Relaxed structures from a DFT study of one impact of a neutral 50 eV Ar atom on Si(100)-(2×1), with one Br on each dimer atom; incident along the normal, aimed at a point 0.1 Å from the highest atom, on a line that passes 0.10 Å from Br 2.1 Å above the top and 0.70 Å from Si at the top

They can include metastable forms, forms that only their symmetry keeps from distorting, and reference structures, such as a clean host or a free molecule. Many lattices were held, and may come from another functional. Learned potentials proposed many of the starting structures, and made any amorphous part.

A slab after an impact (16 Br, 32 H and 144 Si atoms), relaxed in r2SCAN with the first 64 atoms held:
192
Lattice="10.8715 10.8715 0 -10.8715 10.8715 0 0 0 27.7" pbc="T T F"
H 0.806 0.806 2.004
H 1.912 1.912 2.004
H -1.914 3.522 2
H 3.524 3.524 2.004
H -0.804 4.632 2
H 4.63 4.63 2.004
H -4.63 6.241 2.004
H 0.804 6.24 2
H 6.242 6.242 2.004
H -3.524 7.348 2.004
H 1.914 7.349 2
H 7.348 7.348 2.004
H -7.35 8.958 2
H -1.912 8.959 2.004
H 3.522 8.958 2
H 8.959 8.959 2.004
H -6.24 10.067 2
H -0.806 10.066 2.004
H 4.632 10.067 2
H 10.066 10.066 2.004
H -4.632 11.676 2
H 0.806 11.677 2.004
H 6.24 11.676 2
H -3.522 12.785 2
H 1.912 12.784 2.004
H 7.349 12.785 2
H -1.914 14.394 2
H 3.524 14.395 2.004
H -0.804 15.503 2
H 4.63 15.502 2.004
H 0.804 17.111 2
H 1.914 18.221 2
Si 0 0 2.927
Si -2.718 2.718 2.927
Si 2.718 2.718 2.927
Si -5.436 5.436 2.927
Si 0 5.436 2.927
Si 5.436 5.436 2.927
Si -8.154 8.154 2.927
Si -2.718 8.154 2.927
Si 2.718 8.154 2.927
Si 8.154 8.154 2.927
Si -5.436 10.872 2.927
Si 0 10.872 2.927
Si 5.436 10.872 2.927
Si -2.718 13.589 2.927
Si 2.718 13.589 2.927
Si 0 16.307 2.927
Si -1.359 1.359 4.286
Si -4.077 4.077 4.286
Si 1.359 4.077 4.286
Si -6.795 6.795 4.286
Si -1.359 6.795 4.286
Si 4.077 6.795 4.286
Si -9.513 9.513 4.286
Si -4.077 9.513 4.286
Si 1.359 9.513 4.286
Si 6.795 9.513 4.286
Si -6.795 12.231 4.286
Si -1.359 12.231 4.286
Si 4.077 12.231 4.286
Si -4.077 14.948 4.286
Si 1.359 14.948 4.286
Si -1.359 17.666 4.286
Si 0.041 2.648 5.604
Si 2.716 5.428 5.65
Si -2.715 5.452 5.646
Si -0.032 8.183 5.617
Si -8.13 10.838 5.614
Si -2.741 10.903 5.631
Si 2.703 10.893 5.617
Si -5.446 13.601 5.619
Si -0.017 13.622 5.633
Si 5.434 13.588 5.63
Si -2.727 16.321 5.618
Si -0.008 19.027 5.629
Si -5.372 8.122 5.702
Si 5.423 8.162 5.65
Si 8.148 10.865 5.657
Si 2.719 16.306 5.657
Si -1.417 3.944 6.878
Si 1.327 6.84 6.969
Si -6.794 9.5 6.992
Si 4.023 9.526 6.976
Si -1.31 9.619 6.968
Si -9.486 12.156 6.983
Si 6.736 12.202 6.997
Si -4.109 12.263 6.992
Si 1.404 12.312 6.953
Si -6.79 14.928 6.999
Si -1.393 14.982 6.988
Si 4.133 14.967 7.008
Si -4.075 17.656 6.984
Si 1.335 17.683 6.992
Si -1.369 20.353 7.008
Si -3.887 6.86 7.151
Si 0.207 5.105 8.044
Si 2.647 8.209 8.341
Si -5.467 10.892 8.336
Si 0.052 10.988 8.286
Si -8.092 13.481 8.323
Si -2.775 13.648 8.346
Si -5.426 16.299 8.334
Si -0.046 16.346 8.345
Si -5.363 5.447 8.371
Si 5.358 10.864 8.36
Si 2.766 13.593 8.367
Si 8.079 13.555 8.354
Si -2.732 18.993 8.375
Si 2.679 19.055 8.352
Si 0.011 21.698 8.352
Si -2.439 8.345 8.546
Br -1.707 5.632 9.536
Si 1.411 3.953 9.619
Si 4.054 6.823 9.574
Si -4.061 9.586 9.644
Si 9.486 12.2 9.624
Si -1.39 12.275 9.612
Si 1.341 14.966 9.612
Si 4.07 17.67 9.614
Si 6.729 9.494 9.656
Si 1.257 9.564 9.704
Si 3.973 12.126 9.814
Si -6.785 12.195 9.807
Si 6.622 14.785 9.805
Si -4.12 14.965 9.789
Si -1.393 17.651 9.801
Si 1.338 20.377 9.801
Si -0.506 8.284 10.587
Si 2.608 5.525 10.832
Si -5.442 8.177 10.905
Si 8.12 10.854 10.946
Si -0.029 13.622 10.935
Si 2.7 16.315 10.932
Si -0.074 2.713 10.96
Si 5.342 8.151 10.992
Si -2.785 10.988 10.983
Si 2.619 10.773 11.232
Si -8.187 10.874 11.199
Si 5.305 13.46 11.226
Si -5.512 13.645 11.189
Si -2.769 16.306 11.202
Si -0.036 19.016 11.185
Si -3.046 5.061 11.473
Si 0.888 6.76 11.773
Si -1.478 9.569 12.331
Si 1.237 1.435 12.436
Si 3.874 4.235 12.353
Si 6.654 6.847 12.436
Si -4.19 6.883 12.416
Si -6.744 9.436 12.418
Si 9.392 9.544 12.435
Si 1.244 12.297 12.399
Si -1.34 14.875 12.441
Si 3.943 14.977 12.418
Si 1.398 17.595 12.417
Si 6.817 12.105 12.451
Si -4.081 12.245 12.477
Si -1.33 3.922 12.57
Si 3.99 9.318 12.558
Si 0.46 5.114 13.441
Si 2.064 3.348 13.547
Si 4.865 5.907 13.644
Si 7.573 8.637 13.647
Si -3.236 8.677 13.614
Si 5.848 10.327 13.622
Si -4.964 10.386 13.622
Si -0.529 11.329 13.569
Si 10.349 11.309 13.649
Si 2.14 14.091 13.64
Si 0.453 15.813 13.622
Si 4.89 16.772 13.597
Si 3.205 18.501 13.624
Si 8.62 12.979 13.737
Si -2.222 13.059 13.673
Si 0.812 7.388 14.031
Si 3.173 7.594 14.057
Br -5.233 15.872 15.524
Br 0.119 10.765 15.622
Br 2.454 2.973 15.716
Br -2.721 8.153 15.713
Br -5.529 10.946 15.7
Br 5.501 11.142 15.666
Br 5.506 16.231 15.659
Br -0.057 16.397 15.704
Br 0.08 21.6 15.708
Br -8.081 8.097 15.754
Br 8.037 8.149 15.765
Br -2.535 13.467 15.837
Br 2.64 13.632 15.755
Br -2.558 2.719 15.851
Br 3.656 8.131 16.199
